Relaxed surfaces of CoFe2 (I4/mmm)

Miller indices refer to the conventional cell with roughly a = 2.9 Å, c = 8.6 Å. A slab's termination, or an adsorbate's site, needn't be the most stable one. Unless it was free, the lattice is the bulk crystal's, which may come from another functional.

A (103) slab (6 Co and 12 Fe atoms, net moment 44.8 μB), relaxed in r2SCAN:
18
Lattice="2.8328 0 0 -1.4164 6.0498 0 0 0 24.263" pbc="T T F"
Fe 0 0.086 7.121
Fe 0 4.048 7.081
Co 1.416 2.076 7.177
Co 1.416 0.078 9.107
Fe 0 2.078 9.089
Fe 1.416 4.141 9.116
Fe 0 0.087 11.108
Co 0 4.141 11.122
Fe 1.416 2.145 11.151
Co 0 2.151 13.141
Fe 1.416 4.147 13.112
Fe 1.416 0.155 13.155
Fe 1.416 2.151 15.147
Co 0 0.164 15.156
Fe 0 4.213 15.174
Fe 1.416 0.156 17.142
Co 1.416 4.216 17.086
Fe 0 2.244 17.182

A (110) slab (6 Co and 12 Fe atoms, net moment 45.1 μB), relaxed in r2SCAN:
18
Lattice="4.0062 0 0 -2.0031 4.3063 0 0 0 24.1556" pbc="T T F"
Fe 2.003 1.38 7.073
Fe 0 2.927 7.073
Co 0 0 7.156
Co 2.003 0 9.076
Fe 0 1.415 9.066
Fe 2.003 2.891 9.066
Co 0 0 11.077
Fe 2.003 1.406 11.082
Fe 0 2.901 11.082
Co 2.003 0 13.079
Fe 0 1.406 13.073
Fe 2.003 2.901 13.073
Co 0 0 15.08
Fe 2.003 1.415 15.09
Fe 0 2.891 15.09
Co 2.003 0 17
Fe 0 1.38 17.083
Fe 2.003 2.927 17.083

A (101) slab (4 Co and 8 Fe atoms, net moment 30.3 μB), relaxed in r2SCAN:
12
Lattice="2.8328 0 0 -1.4164 4.5332 0 0 0 24.0252" pbc="T T F"
Fe 1.416 0.937 7.184
Co 1.416 3.679 7.999
Fe -0.001 1.891 8.88
Fe 1.416 0.005 9.752
Co 1.416 2.762 10.683
Fe 0 0.983 11.569
Fe 0 3.658 12.456
Co 1.417 1.879 13.342
Fe 0 0.103 14.273
Fe 0.001 2.75 15.145
Co 1.417 0.962 16.026
Fe 1.417 3.704 16.841

A (001) slab (4 Co and 8 Fe atoms, net moment 30.8 μB), relaxed in r2SCAN:
12
Lattice="2.8328 0 0 0 2.8328 0 0 0 29.8714" pbc="T T F"
Fe 0 0 7.117
Co 1.416 1.416 8.455
Fe 0 0 9.901
Fe 1.416 1.416 11.381
Co 0 0 12.786
Fe 1.416 1.416 14.192
Fe 0 0 15.679
Co 1.416 1.416 17.085
Fe 0 0 18.49
Fe 1.416 1.416 19.97
Co 0 0 21.416
Fe 1.416 1.416 22.755

A (105) slab (7 Co and 14 Fe atoms, net moment 53.3 μB), relaxed in r2SCAN:
21
Lattice="2.8328 0 0 -1.4164 8.2885 0 0 0 23.9021" pbc="T T F"
Fe 0 1.523 7.156
Co 1.416 3.389 7.626
Fe 0 5.334 8.001
Fe 1.416 7.355 8.484
Co 1.416 1.001 9.012
Fe 0 2.96 9.505
Fe 1.416 4.959 10.005
Co 0 6.897 10.444
Fe 0 0.546 10.952
Fe 1.416 2.529 11.511
Co 0 4.475 11.951
Fe 1.416 6.42 12.392
Fe 1.416 0.115 12.95
Co 0 2.052 13.458
Fe 1.416 3.99 13.897
Fe 0 5.989 14.397
Co 1.416 7.948 14.89
Fe 1.416 1.594 15.418
Fe 0 3.615 15.901
Co 1.416 5.561 16.276
Fe 0 7.427 16.746

A (102) slab (9 Co and 18 Fe atoms, net moment 67.8 μB), relaxed in r2SCAN:
27
Lattice="2.8328 0 0 0 10.309 0 0 0 24.4275" pbc="T T F"
Fe 0 4.783 7.195
Co 1.416 2.863 7.581
Fe 0 0.887 7.912
Fe 1.416 9.136 8.264
Co 0 7.194 8.666
Fe 1.416 5.259 9.082
Fe 0 3.221 9.463
Co 1.416 1.259 9.86
Fe 0 9.621 10.243
Fe 1.416 7.588 10.586
Co 0 5.635 11.042
Fe 1.416 3.681 11.457
Fe 0 1.656 11.825
Co 1.416 10.014 12.214
Fe 0 8.064 12.602
Fe 1.416 6.039 12.971
Co 0 4.085 13.386
Fe 1.416 2.132 13.842
Fe 0 0.099 14.185
Co 1.416 8.461 14.568
Fe 0 6.499 14.964
Fe 1.416 4.461 15.346
Co 0 2.526 15.762
Fe 1.416 0.584 16.164
Fe 0 8.833 16.515
Co 1.416 6.857 16.847
Fe 0 4.937 17.232

A (213) slab (9 Co and 18 Fe atoms, net moment 68.4 μB), relaxed in r2SCAN:
27
Lattice="4.7494 0 0 0.8448 6.2778 0 0 0 23.4359" pbc="T T F"
Fe 2.712 3.394 7.146
Co 3.956 1.328 7.237
Fe 1.288 5.495 7.159
Fe 1.782 1.044 8.208
Fe 0.433 3.15 8.18
Co 3.892 5.227 8.233
Fe 4.341 0.697 9.406
Co 3.061 2.78 9.401
Fe 1.779 4.872 9.41
Fe 4.332 4.531 10.543
Co 2.21 0.343 10.559
Fe 0.943 2.435 10.567
Fe 3.491 2.09 11.702
Co 2.215 4.176 11.718
Fe 0.939 6.262 11.734
Co 1.375 1.731 12.877
Fe 4.847 3.821 12.893
Fe 3.487 5.917 12.869
Fe 3.994 1.377 14.03
Fe 2.65 3.48 14.026
Co 1.369 5.572 14.035
Fe 1.803 1.03 15.228
Co 0.538 3.125 15.203
Fe 3.996 5.202 15.256
Co 4.378 0.746 16.199
Fe 3.142 2.857 16.277
Fe 1.717 4.958 16.29

A (116) slab (9 Co and 18 Fe atoms, net moment 68.2 μB), relaxed in r2SCAN:
27
Lattice="4.0062 0 0 0 7.393 0 0 0 23.5216" pbc="T T F"
Fe 0 3.213 7.118
Fe 0 5.729 7.199
Co 0 0.797 7.252
Fe 2.003 1.704 8.194
Fe 2.003 4.219 8.22
Co 2.003 6.648 8.247
Fe 0 0.071 9.423
Fe 0 2.569 9.444
Co 0 5.009 9.429
Fe 2.003 0.942 10.622
Co 2.003 3.387 10.586
Fe 2.003 5.838 10.565
Fe 0 4.209 11.734
Co 0 1.76 11.761
Fe 0 6.705 11.787
Co 2.003 0.133 12.936
Fe 2.003 2.579 12.9
Fe 2.003 5.076 12.956
Fe 0 0.952 14.078
Fe 0 3.449 14.099
Co 0 5.904 14.093
Fe 2.003 1.817 15.328
Co 2.003 4.265 15.274
Fe 2.003 6.695 15.301
Co 0 2.724 16.27
Fe 0 5.184 16.323
Fe 0 0.307 16.404
